Relaxed point defects in Mg2AgInSe4 (Pmn21)

Each is one defect in a periodic cell, named by the atoms that it adds and removes. Nearby atoms may have rearranged, and its site needn't be the most stable one. Unless it was free, the lattice is the bulk crystal's, which may come from another functional.

Mg in place of one Se atom (Ag6In6Mg13Se23, charge +2), relaxed in r2SCAN:
48
Lattice="0 7.2987 -6.9514 8.5795 0 -6.9514 -8.5795 -7.2987 -6.9514" pbc="T T T"
Se -0.125 -1.099 -18.143
In 0.455 1.486 -17.599
Se 0.016 1.408 -14.931
Se 0.002 -6.007 -14.78
Se -2.122 -2.433 -14.773
Se 2.068 -2.401 -14.805
Se 6.367 4.84 -14.716
Se 4.238 1.198 -14.495
Se -4.403 1.246 -14.359
In -4.305 -1.402 -14.008
Mg -2.075 2.459 -13.995
Mg -2.123 -4.853 -13.864
Ag -0.051 -0.989 -13.893
Mg 2.046 2.422 -13.832
Mg -5.559 1.224 -12.005
Se -2.112 2.482 -11.366
Se -1.95 -4.734 -11.312
Se 4.224 -1.459 -11.275
Se -4.432 -1.209 -11.332
Se 2.137 2.452 -11.262
Se -0.064 -1.144 -11.234
Se 6.319 2.47 -11.249
Se 4.218 6.031 -11.167
Ag -4.15 -5.979 -10.676
Mg -2.192 -2.364 -10.44
Mg -6.631 -2.268 -10.439
In 0.013 1.316 -10.365
Mg 2.067 4.865 -10.383
Mg 6.401 4.917 -10.404
Ag 4.221 1.041 -10.326
Mg 2.045 -2.027 -10.185
Ag -3.638 1.01 -9.95
Mg -6.403 -4.857 -8.437
Se -2.229 -2.425 -7.877
Se -0.033 1.348 -7.76
Se 2.093 4.792 -7.789
Se 2.153 -2.442 -7.719
Se 4.291 1.226 -7.655
In -4.354 -1.328 -6.927
Ag -0.061 -1.177 -6.928
Mg -2.176 2.441 -6.859
Mg 2.146 2.383 -6.86
In 4.287 -1.236 -6.826
Ag -0.031 6.101 -6.848
Se -0.085 -1.279 -4.267
Se 2.027 2.47 -4.163
In -0.24 1.153 -3.464
Mg -2.194 -2.446 -3.366

Mg in place of one Se atom (Ag6In6Mg13Se23, charge +4), loosely relaxed in r2SCAN:
48
Lattice="0 7.2987 -6.9514 8.5795 0 -6.9514 -8.5795 -7.2987 -6.9514" pbc="T T T"
Se -0.082 -1.14 -18.076
In 0.013 1.296 -17.266
Ag -0.009 -1.185 -14.776
Se -3.963 1.087 -14.822
Se 6.381 4.931 -14.784
Se 0.042 -5.873 -14.735
Se -2.162 -2.644 -14.67
Se 2.206 -2.571 -14.712
Se 0.031 1.385 -14.691
Se 4.231 1.259 -14.633
In -4.27 -1.304 -13.824
Mg -2.097 2.495 -13.775
Mg 2.155 2.445 -13.73
Mg 0.045 -3.592 -13.165
Se 1.963 -4.74 -11.574
Se -1.879 -4.651 -11.535
Se 6.463 2.504 -11.26
Se -6.371 -4.699 -11.215
Se -4.381 -1.103 -11.233
Se 4.27 -1.149 -11.229
Se 2.151 2.571 -11.175
Se -2.242 2.678 -11.217
Se 4.348 6.091 -11.22
Ag -4.153 -5.952 -10.547
Mg -6.519 -2.289 -10.405
Mg 6.401 4.879 -10.351
Ag 4.339 1.334 -10.266
Ag -4.392 1.404 -10.296
Mg 2.211 5.042 -10.342
Mg -2.91 -2.81 -10.163
Mg 3.026 -2.986 -10.082
In -0.056 2.03 -10.102
Se 2.131 -2.517 -7.795
Se -2.208 -2.432 -7.801
Se 2.143 4.935 -7.765
Se 4.013 1.126 -7.688
Se -0.09 1.359 -7.678
Mg -6.102 -5.14 -7.215
Mg 6.194 2.105 -7.146
Ag 0.002 -1.189 -6.926
Mg -2.234 2.529 -6.881
In 4.229 -1.313 -6.847
In -4.288 -1.196 -6.846
Mg 2.057 2.54 -6.828
Ag -0.05 6.165 -6.848
Se 0.094 -1.089 -4.271
Mg -2.092 -2.107 -3.456
In 0.054 1.372 -3.495

Mg in place of one Se atom (Ag6In6Mg13Se23, charge -2), loosely relaxed in r2SCAN:
48
Lattice="0 7.2987 -6.9514 8.5795 0 -6.9514 -8.5795 -7.2987 -6.9514" pbc="T T T"
Se -0.106 -1.32 -18.055
Mg 0.263 2.344 -16.412
In -1.611 0.13 -16.128
Se -0.054 -5.997 -14.765
Se -2.265 -2.455 -14.769
Se 1.844 -2.278 -14.73
Se 6.512 4.768 -14.749
Se -4.499 1.346 -14.583
Ag 0.614 0.313 -14.426
Mg -2.166 -4.878 -13.859
Mg 2.4 2.257 -13.93
In -4.359 -1.188 -13.816
Se 0.093 -1.021 -11.628
Se -1.88 -4.886 -11.368
Se 6.445 2.275 -11.376
Se 2.132 2.583 -11.352
Se -2.174 2.534 -11.344
Se 2.082 -4.692 -11.229
Se -4.296 -1.301 -11.218
Se 4.357 6.002 -11.243
Se 4.273 -1.154 -11.122
Mg -1.971 -2.406 -10.741
In -0.007 1.313 -10.561
Mg 6.413 4.624 -10.472
Ag -4.104 -5.95 -10.354
Mg 2.131 -2.26 -10.438
Mg 2.161 4.948 -10.399
Mg -6.528 -2.401 -10.302
Ag -4.414 1.303 -10.263
Ag 4.166 1.322 -10.259
Se -1.109 -3.027 -8.423
Se 0.075 1.257 -7.911
Se 2.328 -2.571 -7.805
Se 2.132 4.866 -7.809
Se -4.103 0.887 -7.67
Se 4.28 1.209 -7.626
Mg -2.103 2.29 -7.016
Mg -2.714 -4.195 -6.873
In -4.19 -1.762 -6.861
In 4.387 -1.312 -6.925
Ag 0.076 -1.241 -6.895
Mg 2.136 2.441 -6.912
Mg -6.657 -4.654 -6.834
Ag 0.005 6.157 -6.75
Se -0.016 -1.229 -4.253
Se 2.174 2.457 -4.321
In 0.04 1.251 -3.452
Mg -2.229 -2.382 -3.416

Mg in place of one Se atom (Ag6In6Mg13Se23, charge -4), loosely relaxed in r2SCAN:
48
Lattice="0 7.2987 -6.9514 8.5795 0 -6.9514 -8.5795 -7.2987 -6.9514" pbc="T T T"
Se 0.06 -1.36 -18.251
Ag 0.124 -0.248 -16.005
Se 0.025 -5.874 -14.821
Se -2.075 -2.396 -14.809
Se 2.095 -2.403 -14.829
Se -4.146 1.191 -14.804
Se 6.507 4.808 -14.583
Se 4.246 1.141 -14.505
Mg -2.184 -4.862 -13.975
In -4.2 -1.204 -13.808
Mg -2.067 2.426 -13.752
Se -0.035 0.785 -13.714
Mg 2.144 2.218 -13.529
Mg 0.164 -1.766 -13.114
Se 2.398 -4.914 -11.578
Se -2.312 -4.794 -11.511
Se 4.221 5.817 -11.513
Se -4.105 -1.255 -11.238
Se 6.381 2.446 -11.206
Se -2.198 2.694 -11.236
Se 1.836 2.452 -11.016
Mg -1.697 -2.379 -10.656
Ag -4.137 -6.387 -10.515
Mg 6.425 4.924 -10.534
Mg 1.937 -2.662 -10.429
Mg -6.348 -2.412 -10.439
Mg 2.123 4.868 -10.397
In -0.41 0.705 -10.338
Ag 4.098 1.453 -10.306
Se 4.06 -1.205 -10.24
Ag -4.22 1.29 -10.185
In 0.015 -4.922 -10.028
Se -1.973 -2.693 -8.131
Se 2.249 4.914 -7.781
Se 1.938 -2.774 -7.727
Se 4.21 1.313 -7.604
Se -0.032 1.33 -7.525
In 4.125 -1.344 -7.442
Mg -6.294 -4.829 -7.109
Ag 0.067 6.252 -7.007
Ag -0.131 -1.26 -6.871
Mg -2.23 2.362 -6.851
Mg 2.086 2.487 -6.848
In -4.011 -1.554 -6.454
Se 2.224 2.434 -4.274
Se -0.072 -1.19 -4.143
In 0.004 1.323 -3.53
Mg -2.24 -2.35 -3.245

Mg in place of one Se atom (Ag6In6Mg13Se23, charge +3, atomic moments summing to 0.5 μB), relaxed in r2SCAN:
48
Lattice="0 7.2987 -6.9514 8.5795 0 -6.9514 -8.5795 -7.2987 -6.9514" pbc="T T T"
Se 0.103 -0.932 -18.274
In 0.092 1.656 -17.327
Se -1.857 -2.535 -14.92
Se 2.12 -2.341 -14.785
Se 0.153 -6.044 -14.674
Se -0.054 1.417 -14.724
Se 6.208 4.766 -14.739
Se 4.223 1.245 -14.631
Se -4.377 1.134 -14.415
In -3.979 -1.484 -14.128
Mg -2.057 -4.891 -13.82
Ag 0.017 -1.011 -13.762
Mg -2.17 2.524 -13.836
Mg 2.095 2.467 -13.808
Mg -6.538 -0.048 -13.079
Se -4.437 -1.217 -11.495
Se -2.197 -4.684 -11.269
Se 4.267 -1.349 -11.259
Se -2.126 2.52 -11.275
Se 6.416 2.453 -11.25
Se 2.176 2.48 -11.236
Se -0.068 -1.109 -11.147
Se 4.337 6.05 -11.143
Mg 6.561 4.921 -10.572
Mg -2.242 -2.276 -10.379
Mg -6.507 -2.249 -10.375
In 0.008 1.39 -10.352
Mg 2.161 4.889 -10.384
Ag 4.261 1.118 -10.283
Ag -4.221 -6.051 -10.216
Ag -3.848 0.941 -10.169
Mg 2.104 -1.855 -10.122
Mg -6.287 -4.771 -8.394
Se -2.232 -2.393 -7.827
Se 2.115 -2.383 -7.674
Se 0.035 1.42 -7.737
Se 2.211 4.915 -7.741
Se 4.329 1.283 -7.63
Ag -0.273 5.935 -7.009
In -4.321 -1.217 -6.897
Ag -0.094 -1.09 -6.884
Mg -2.181 2.361 -6.877
In 4.232 -1.173 -6.791
Mg 2.188 2.448 -6.811
Se -0.016 -1.27 -4.212
Se 2.071 2.506 -4.125
In -0.127 1.16 -3.462
Mg -2.179 -2.401 -3.386

Mg in place of one Ag atom (Ag5In6Mg13Se24, charge +1), relaxed in r2SCAN:
48
Lattice="0 7.2987 -6.9514 8.5795 0 -6.9514 -8.5795 -7.2987 -6.9514" pbc="T T T"
Se 0.008 -1.237 -18.148
In -0.003 1.237 -17.403
Se 0.002 -5.965 -14.768
Se -2.112 -2.417 -14.765
Se 2.13 -2.415 -14.772
Se 6.418 4.847 -14.795
Se -4.282 1.232 -14.697
Se 4.296 1.229 -14.692
Se 0.007 1.26 -14.745
Mg -2.144 -4.891 -13.884
In -4.307 -1.228 -13.881
Mg 0.009 -1.192 -13.926
Mg -2.159 2.447 -13.895
Mg 2.175 2.454 -13.898
Se -2.119 -4.849 -11.303
Se 2.109 -4.844 -11.32
Se -4.282 -1.328 -11.288
Se 4.287 -1.335 -11.296
Se 0.002 -1.201 -11.324
Se 6.455 2.442 -11.32
Se -2.139 2.457 -11.329
Se 2.131 2.458 -11.329
Se 4.303 5.961 -11.299
Ag -4.317 -6.129 -10.413
Mg -6.433 -2.446 -10.445
Mg -2.136 -2.43 -10.442
Mg 2.141 -2.431 -10.432
Ag -4.309 1.184 -10.396
Ag 4.28 1.176 -10.387
In -0.005 1.306 -10.443
Mg 2.147 4.88 -10.429
Mg 6.441 4.852 -10.443
Se -2.173 -2.452 -7.867
Se 2.159 -2.446 -7.862
Se 0.001 1.316 -7.851
Se 2.199 4.838 -7.846
Se 4.302 1.224 -7.73
In 4.297 -1.257 -6.953
Mg -2.135 2.433 -6.951
Mg 2.151 2.415 -6.954
Mg -6.431 -4.887 -6.945
In -4.256 -1.223 -6.93
Ag -0.002 -1.184 -6.91
Ag 0.019 6.106 -6.931
Se 2.113 2.449 -4.373
Se 0.003 -1.225 -4.256
Mg -2.135 -2.424 -3.467
In -0.007 1.248 -3.473

In in place of one Se atom (Ag6In7Mg12Se23, charge +1), relaxed in r2SCAN:
48
Lattice="0 7.2987 -6.9514 8.5795 0 -6.9514 -8.5795 -7.2987 -6.9514" pbc="T T T"
Se -0.119 -1.128 -18.099
In 0.488 1.525 -17.568
Se 0.015 -6.049 -14.786
Se -2.15 -2.514 -14.761
Se 2.085 -2.484 -14.805
Se 0.006 1.343 -14.831
Se 6.381 4.819 -14.723
Se -4.233 1.141 -14.634
Se 4.231 1.214 -14.624
Mg -2.073 2.426 -13.968
In -4.298 -1.376 -13.931
Ag -0.064 -1.084 -13.901
Mg -2.114 -4.9 -13.825
Mg 2.046 2.373 -13.837
Se -2.035 -4.841 -11.3
Se -4.376 -1.37 -11.313
Se 4.251 -1.427 -11.333
Se 2.105 2.405 -11.257
Se 6.298 2.421 -11.281
Se -2.19 2.479 -11.344
Se -0.069 -1.165 -11.213
Se 4.237 5.956 -11.156
Mg -2.197 -2.483 -10.452
Mg -6.623 -2.314 -10.484
Ag -4.155 -6.084 -10.408
In -0.084 1.318 -10.402
Mg 2.091 4.818 -10.351
Mg 6.436 4.867 -10.383
Ag 4.187 1.014 -10.283
Ag -4.005 0.936 -10.217
Mg 2.102 -1.589 -10.042
Mg -6.338 -4.972 -8.439
Se -2.207 -2.446 -7.868
Se -0.023 1.326 -7.781
Se 2.121 4.765 -7.774
Se 2.177 -2.461 -7.709
Se 4.287 1.172 -7.642
In -4.345 -1.295 -7.026
Ag -0.048 -1.193 -6.907
Mg -2.182 2.404 -6.896
In 4.308 -1.283 -6.779
Mg 2.152 2.371 -6.85
Ag -0.013 6.052 -6.794
In -5.494 -4.565 -5.115
Se -0.062 -1.309 -4.249
Se 2.014 2.412 -4.179
In -0.238 1.143 -3.466
Mg -2.185 -2.44 -3.371

In in place of one Se atom (Ag6In7Mg12Se23, charge +3), loosely relaxed in r2SCAN:
48
Lattice="0 7.2987 -6.9514 8.5795 0 -6.9514 -8.5795 -7.2987 -6.9514" pbc="T T T"
Se -0.114 -1.283 -18.241
In -0.714 0.915 -17.122
Se 0.013 -6.076 -14.869
Se -2.15 -2.547 -14.813
Se 2.085 -2.443 -14.814
Se -4.171 1.112 -14.787
Se 6.487 4.719 -14.826
Se -0.095 1.239 -14.676
Se 4.253 1.183 -14.64
Mg -2.171 -5.004 -14.099
In -4.271 -1.345 -13.94
Mg 2.096 2.351 -13.896
Mg -2.211 2.468 -13.883
Ag -0.073 -1.295 -13.703
Se -1.996 -4.683 -11.514
Se 6.472 2.325 -11.434
Se 4.143 -1.437 -11.266
Se -4.296 -1.299 -11.334
Se 2.064 2.378 -11.325
Se -2.345 2.533 -11.314
Se 4.302 5.906 -11.238
Se 0.125 -1.179 -11.076
In 2.68 -3.878 -10.675
In -0.224 1.353 -10.564
Ag -3.931 -6.155 -10.49
Ag 4.317 1.168 -10.498
Mg -6.477 -2.304 -10.442
Mg -2.114 -2.325 -10.403
Mg 6.411 4.684 -10.434
Mg 2.142 4.793 -10.365
Ag -4.308 1.076 -10.286
Mg 2.161 -0.463 -9.53
Mg -6.318 -4.944 -8.248
Se 2.27 -2.551 -7.968
Se 0.155 1.197 -7.931
Se -2.212 -2.451 -7.846
Se 4.191 0.99 -7.797
Se 2.186 4.735 -7.793
Mg -2.064 2.279 -7.056
In -4.36 -1.312 -6.971
Ag 0.038 -1.322 -6.994
Ag 0.034 6.055 -6.994
In 4.405 -1.48 -6.851
Mg 2.204 2.376 -6.812
Se 0.047 -1.336 -4.354
Se 2.186 2.426 -4.167
In -0.037 1.107 -3.556
Mg -2.141 -2.331 -3.472

In in place of one Se atom (Ag6In7Mg12Se23, charge +5), loosely relaxed in r2SCAN:
48
Lattice="0 7.2987 -6.9514 8.5795 0 -6.9514 -8.5795 -7.2987 -6.9514" pbc="T T T"
Se -0.166 -1.375 -18.277
In -0.829 0.826 -17.2
In 4.166 3.756 -16.448
Se 6.281 4.646 -14.991
Se -2.214 -2.533 -14.755
Se 1.935 -2.428 -14.796
Se -0.179 1.179 -14.754
Se -4.346 1.109 -14.707
Se 4.195 1.121 -14.596
Mg -2.259 -4.992 -14.097
Mg -2.298 2.381 -14.02
In -4.331 -1.339 -13.87
Mg 1.959 2.235 -13.866
Ag -0.178 -1.267 -13.625
Se -2.082 -4.716 -11.528
Se 6.406 2.265 -11.408
Se -2.307 2.651 -11.413
Se 2.041 2.361 -11.323
Se 4.209 -1.47 -11.249
Se -4.294 -1.223 -11.25
Se -6.38 -4.821 -11.074
Se 4.361 5.931 -11.118
Se 0.091 -1.161 -11.032
In -0.256 1.344 -10.58
Ag 4.239 1.126 -10.472
Ag -3.98 -6.107 -10.372
Mg -2.126 -2.367 -10.434
Mg -6.497 -2.272 -10.417
Mg 6.416 4.614 -10.358
Mg 2.227 4.744 -10.305
Ag -4.008 1.119 -10.192
Mg 2.059 -0.467 -9.466
Mg -6.49 -4.945 -8.111
Se 8.438 1.15 -7.957
Se 2.274 -2.598 -7.873
Se -2.242 -2.505 -7.868
Se 0.125 1.25 -7.944
Se 4.103 0.978 -7.791
Se 2.156 4.696 -7.753
In -4.44 -1.496 -7.024
Ag -0.165 -1.18 -7.025
Mg -2.078 2.213 -6.988
Ag 0.084 6.069 -6.972
In 4.379 -1.36 -6.683
Mg 2.167 2.377 -6.727
Se 0.292 -1.252 -4.465
Mg -1.903 -2.112 -3.7
In -0.001 1.166 -3.589

In in place of one Se atom (Ag6In7Mg12Se23, charge -1), relaxed in r2SCAN:
48
Lattice="0 7.2987 -6.9514 8.5795 0 -6.9514 -8.5795 -7.2987 -6.9514" pbc="T T T"
Se -0.006 -1.164 -18.268
In -0.031 1.296 -17.095
Se -0.081 -5.889 -14.883
Se -2.216 -2.384 -14.878
Se 2.135 -2.303 -14.868
Se -4.543 1.202 -14.806
Se 6.439 4.892 -14.82
In 0.053 1.128 -14.313
Mg -2.212 -4.809 -13.972
In -4.344 -1.213 -13.912
Mg -2.435 2.167 -13.755
Mg 2.5 2.232 -13.793
Ag -0.068 -1.662 -13.547
Se -2.088 -4.783 -11.46
Se 2.043 -4.784 -11.461
Se 6.466 2.503 -11.396
Se -4.283 -1.264 -11.312
Se 4.28 -1.304 -11.309
Se 4.304 6.017 -11.31
Se -2.176 2.513 -11.177
Se 2.215 2.539 -11.208
Se 0.002 -1.242 -10.993
Ag -4.194 -6.018 -10.508
Mg -6.492 -2.342 -10.532
In 0.028 1.324 -10.51
Mg 6.495 4.933 -10.526
Mg -2.206 -2.495 -10.398
Mg 2.191 -2.507 -10.385
Ag 4.35 1.189 -10.406
Ag -4.472 1.288 -10.446
Mg 2.151 4.958 -10.415
Se 0.102 1.233 -7.861
Se -2.227 -2.701 -7.813
Se 2.231 -2.628 -7.802
Se -3.986 1.152 -7.81
Se 4.287 1.196 -7.761
Se 2.143 4.846 -7.848
Mg -6.554 -4.751 -7.029
In -4.226 -1.282 -6.964
Ag -0.036 -1.343 -7.043
In 4.279 -1.279 -6.959
Mg 2.174 2.427 -6.988
Mg -1.957 2.468 -7.015
Ag 0.012 6.223 -6.99
Se 2.141 2.51 -4.412
Se 0.014 -1.174 -4.33
In 0.007 1.314 -3.562
Mg -2.125 -2.348 -3.483

In in place of one Se atom (Ag6In7Mg12Se23, charge -3), relaxed in r2SCAN:
48
Lattice="0 7.2987 -6.9514 8.5795 0 -6.9514 -8.5795 -7.2987 -6.9514" pbc="T T T"
Se -0.013 -1.283 -18.387
In 0.131 1.163 -17.299
Se 2.111 -2.454 -14.96
Se -0.075 -5.87 -14.886
Se -1.955 -2.097 -14.88
Se -4.432 1.217 -14.869
Se 6.313 4.866 -14.812
In -0.212 1.599 -14.609
Mg -2.057 -4.492 -13.955
In -4.203 -1.219 -13.989
Mg -2.561 2.512 -13.689
Mg 2.422 1.969 -13.507
Ag 1.068 -0.442 -13.448
Se 2.176 -4.812 -11.545
Se 4.257 5.953 -11.476
Se -1.999 -4.768 -11.426
Se -4.248 -1.324 -11.36
Se 6.438 2.501 -11.377
Se 4.18 -1.35 -11.234
Se -2.151 2.473 -11.129
Se 0.012 -1.278 -11.044
Se 2.211 2.542 -11.03
Ag -4.137 -6.144 -10.654
Mg -6.471 -2.385 -10.592
Mg 6.394 4.978 -10.512
Ag -4.428 1.176 -10.42
In 0.051 1.242 -10.441
Mg 2.187 5.037 -10.397
Mg -2.176 -2.502 -10.32
Mg 2.089 -2.618 -10.199
Ag 4.387 1.107 -10.233
Se 1.399 -3.395 -7.86
Se -4.044 1.26 -7.774
Se 0.138 1.251 -7.784
Se 2.156 4.99 -7.824
Se -2.401 -2.429 -7.74
Se 4.463 1.58 -7.667
In 3.744 -1.183 -7.406
Mg -6.488 -4.847 -7.107
Mg 2.248 2.542 -7.052
Ag -0.15 6.194 -7.114
Ag 0.047 -1.311 -6.978
Mg -1.947 2.525 -7.002
In -4.488 -1.141 -6.917
Se 2.159 2.47 -4.445
Se -0.022 -1.164 -4.272
In -0.007 1.349 -3.566
Mg -2.153 -2.37 -3.41

In in place of one Se atom (Ag6In7Mg12Se23, charge +2, atomic moments summing to 0.6 μB), loosely relaxed in r2SCAN:
48
Lattice="0 7.2987 -6.9514 8.5795 0 -6.9514 -8.5795 -7.2987 -6.9514" pbc="T T T"
Se -0.04 -1.115 -18.192
In 0.14 1.425 -17.414
Se -0.043 -6.104 -14.865
Se -2.16 -2.536 -14.8
Se 2.061 -2.465 -14.846
Se 6.468 4.711 -14.843
Se -4.241 1.125 -14.724
Se -0.029 1.256 -14.733
Se 4.249 1.161 -14.603
Mg -2.173 -4.96 -13.977
Mg -2.159 2.418 -14.02
In -4.284 -1.338 -13.939
Ag -0.08 -1.227 -13.755
Mg 2.064 2.312 -13.801
Se -2.097 -4.809 -11.416
Se 6.442 2.442 -11.403
Se -2.314 2.514 -11.417
Se 4.079 -1.488 -11.282
Se -4.313 -1.333 -11.331
Se 2.1 2.343 -11.24
Se 4.27 5.888 -11.243
Se 0.095 -1.196 -11.103
In -0.235 1.333 -10.611
In 2.715 -4.051 -10.489
Mg -2.133 -2.423 -10.484
Mg -6.527 -2.32 -10.488
Ag 4.394 1.084 -10.472
Ag -4.123 -6.17 -10.443
Mg 2.116 4.788 -10.361
Mg 6.49 4.885 -10.413
Ag -4.14 1.014 -10.243
Mg 2.124 -0.492 -9.553
Mg -6.378 -4.965 -8.268
Se 0.123 1.191 -7.952
Se 2.237 -2.569 -7.94
Se -2.231 -2.461 -7.897
Se 4.194 0.992 -7.783
Se 2.168 4.735 -7.796
In -4.382 -1.361 -6.985
Ag -0.019 -1.314 -6.987
Mg -2.079 2.284 -7.019
In 4.395 -1.476 -6.851
Ag 0.004 6.022 -6.904
Mg 2.178 2.365 -6.837
Se -0.01 -1.34 -4.341
Se 2.096 2.41 -4.197
In -0.128 1.118 -3.55
Mg -2.205 -2.379 -3.496

In in place of one Se atom (Ag6In7Mg12Se23, charge +4, atomic moments summing to 0.7 μB), loosely relaxed in r2SCAN:
48
Lattice="0 7.2987 -6.9514 8.5795 0 -6.9514 -8.5795 -7.2987 -6.9514" pbc="T T T"
Se -0.153 -1.339 -18.309
In -0.785 0.858 -17.2
In 3.857 3.631 -16.587
Se 6.175 4.611 -14.986
Se -0.091 -6.158 -14.868
Se -2.198 -2.521 -14.77
Se 1.954 -2.456 -14.803
Se -0.111 1.205 -14.766
Se -4.275 1.124 -14.694
Se 4.226 1.074 -14.58
Mg -2.21 -4.978 -14.085
Mg -2.219 2.404 -13.97
In -4.333 -1.34 -13.895
Mg 2.04 2.275 -13.875
Ag -0.145 -1.247 -13.647
Se -2.06 -4.692 -11.512
Se 6.44 2.311 -11.412
Se -2.23 2.612 -11.4
Se -4.31 -1.288 -11.286
Se 2.102 2.379 -11.323
Se 4.189 -1.423 -11.24
Se 4.348 5.948 -11.113
Se 0.105 -1.156 -11.043
In -0.184 1.363 -10.572
Ag -3.956 -6.101 -10.369
Mg -6.509 -2.292 -10.422
Mg -2.118 -2.334 -10.412
Ag 4.298 1.153 -10.448
Mg 6.428 4.654 -10.375
Mg 2.193 4.771 -10.325
Ag -4.016 1.038 -10.237
Mg 2.124 -0.519 -9.515
Mg -6.436 -4.963 -8.129
Se -2.26 -2.495 -7.856
Se 0.138 1.265 -7.932
Se 2.187 -2.493 -7.754
Se 4.148 1.014 -7.771
Se 2.126 4.729 -7.762
Ag -0.124 5.943 -7.075
In -4.448 -1.47 -6.974
Ag -0.165 -1.179 -7.006
Mg -2.091 2.209 -7.007
In 4.352 -1.353 -6.689
Mg 2.175 2.393 -6.749
Se 0.195 -1.263 -4.409
Se 2.193 2.453 -4.128
Mg -1.985 -2.193 -3.63
In -0.022 1.161 -3.554

In in place of one Se atom (Ag6In7Mg12Se23, charge -2, atomic moments summing to 0.4 μB), loosely relaxed in r2SCAN:
48
Lattice="0 7.2987 -6.9514 8.5795 0 -6.9514 -8.5795 -7.2987 -6.9514" pbc="T T T"
Se -0.033 -1.228 -18.383
In -0.053 1.279 -17.547
Se -0.022 -5.853 -14.88
Se 2.092 -2.32 -14.893
Se -1.96 -2.066 -14.88
Se -4.358 1.258 -14.869
In -0.016 1.575 -14.837
Se 6.348 4.828 -14.808
Se 4.474 1.184 -14.656
Mg -2.073 -4.504 -14.091
In -4.216 -1.197 -13.979
Mg -2.459 2.46 -13.691
Ag 0.752 -0.473 -13.366
Mg 2.411 1.974 -13.399
Se 2.133 -4.793 -11.551
Se -2.147 -4.733 -11.552
Se 4.245 5.938 -11.51
Se 4.233 -1.402 -11.261
Se -4.261 -1.245 -11.348
Se 6.43 2.508 -11.326
Se -2.124 2.437 -11.162
Se 0.056 -1.288 -10.957
Se 2.194 2.491 -10.955
Ag -4.222 -6.184 -10.658
Mg -6.478 -2.307 -10.55
Mg 6.378 5.004 -10.513
Mg -2.196 -2.476 -10.418
Ag -4.453 1.262 -10.368
Mg 2.196 5.02 -10.394
Ag 4.404 1.04 -10.253
In 0.033 1.225 -10.318
Mg 2.16 -2.62 -10.156
Se 1.437 -3.411 -7.822
Se -2.286 -2.524 -7.822
Se 2.17 4.991 -7.821
Se 0.113 1.248 -7.696
Se 4.435 1.533 -7.693
In 3.795 -1.216 -7.443
Mg -6.441 -4.768 -7.133
Ag -0.138 6.203 -7.127
Mg 2.253 2.547 -7.017
In -4.34 -1.273 -6.928
Ag 0.034 -1.327 -6.937
Mg -2 2.496 -6.943
Se 2.149 2.54 -4.409
Se -0.004 -1.166 -4.258
In 0.006 1.352 -3.563
Mg -2.111 -2.399 -3.404

In in place of one Se atom (Ag6In7Mg12Se23, charge -4, atomic moments summing to 0.6 μB), loosely relaxed in r2SCAN:
48
Lattice="0 7.2987 -6.9514 8.5795 0 -6.9514 -8.5795 -7.2987 -6.9514" pbc="T T T"
Se -0.014 -1.266 -18.368
In 0.153 1.167 -17.267
Se 1.922 -2.515 -15.06
Se -0.084 -5.904 -14.897
Se -1.949 -2.112 -14.867
Se -4.438 1.206 -14.859
Se 6.458 4.888 -14.725
In -0.24 1.669 -14.583
In -4.199 -1.239 -13.998
Mg -2.027 -4.494 -13.929
In 3.807 -0.929 -13.744
Mg -2.609 2.604 -13.714
Mg 2.503 2.016 -13.576
Ag 1.08 -0.354 -13.397
Se 2.156 -4.821 -11.582
Se -1.993 -4.753 -11.396
Se -4.278 -1.338 -11.38
Se 6.465 2.467 -11.398
Se 4.3 5.943 -11.417
Se -2.092 2.48 -11.172
Se -0.008 -1.329 -11.054
Se 2.281 2.53 -11.061
Se 4.233 -1.445 -11.002
Ag -4.12 -6.142 -10.638
Mg -6.495 -2.447 -10.611
In 0.102 1.211 -10.553
Ag -4.403 1.2 -10.505
Mg 6.425 4.937 -10.496
Mg 2.206 5.017 -10.417
Mg -2.222 -2.491 -10.262
Mg 2.088 -2.659 -10.181
Ag 4.415 1.067 -10.216
Se 0.182 1.204 -7.864
Se -3.973 1.446 -7.906
Se 1.36 -3.329 -7.819
Se 2.181 4.947 -7.847
Se -2.643 -2.343 -7.722
Se 4.505 1.575 -7.651
In 3.838 -1.236 -7.397
Mg -6.51 -4.82 -7.159
Mg 2.265 2.489 -7.096
Ag -0.027 6.228 -7.067
Ag -0.239 -1.34 -6.99
Mg -1.869 2.512 -7.037
Se 2.158 2.417 -4.499
Se -0.011 -1.197 -4.282
In 0.006 1.312 -3.57
Mg -2.106 -2.412 -3.313

In in place of one Ag atom (Ag5In7Mg12Se24, charge +2), relaxed in r2SCAN:
48
Lattice="0 7.2987 -6.9514 8.5795 0 -6.9514 -8.5795 -7.2987 -6.9514" pbc="T T T"
Se 0.006 -1.248 -18.171
In -0.006 1.22 -17.468
Se 0.001 -5.974 -14.776
Se -2.147 -2.432 -14.781
Se 2.17 -2.424 -14.783
Se 0.007 1.291 -14.761
Se 6.419 4.851 -14.788
Se -4.285 1.249 -14.717
Se 4.311 1.246 -14.7
Mg -2.141 -4.951 -13.868
In -4.361 -1.186 -13.858
In 0.009 -1.2 -13.915
Mg -2.197 2.463 -13.866
Mg 2.219 2.475 -13.871
Se -2.134 -4.864 -11.295
Se 2.115 -4.852 -11.316
Se -4.289 -1.316 -11.276
Se 4.298 -1.327 -11.279
Se 0.003 -1.188 -11.276
Se 6.452 2.428 -11.318
Se -2.156 2.468 -11.317
Se 2.152 2.464 -11.319
Se 4.298 5.956 -11.304
Mg -6.446 -2.453 -10.498
Mg 6.441 4.844 -10.509
Ag -4.338 -6.149 -10.43
Mg -2.176 -2.457 -10.443
Mg 2.186 -2.456 -10.419
Ag -4.308 1.187 -10.389
Ag 4.287 1.18 -10.372
In -0.002 1.392 -10.423
Mg 2.146 4.892 -10.432
Se -2.176 -2.456 -7.879
Se 2.147 -2.447 -7.865
Se 0 1.302 -7.848
Se 2.21 4.826 -7.849
Se 4.296 1.223 -7.729
In 4.296 -1.258 -6.956
Ag 0.026 6.098 -6.959
Mg -6.445 -4.932 -6.932
In -4.197 -1.173 -6.893
Ag -0.004 -1.188 -6.903
Mg -2.121 2.446 -6.945
Mg 2.151 2.405 -6.948
Se 2.11 2.441 -4.371
Se 0.004 -1.23 -4.262
In -0.01 1.238 -3.48
Mg -2.124 -2.411 -3.449
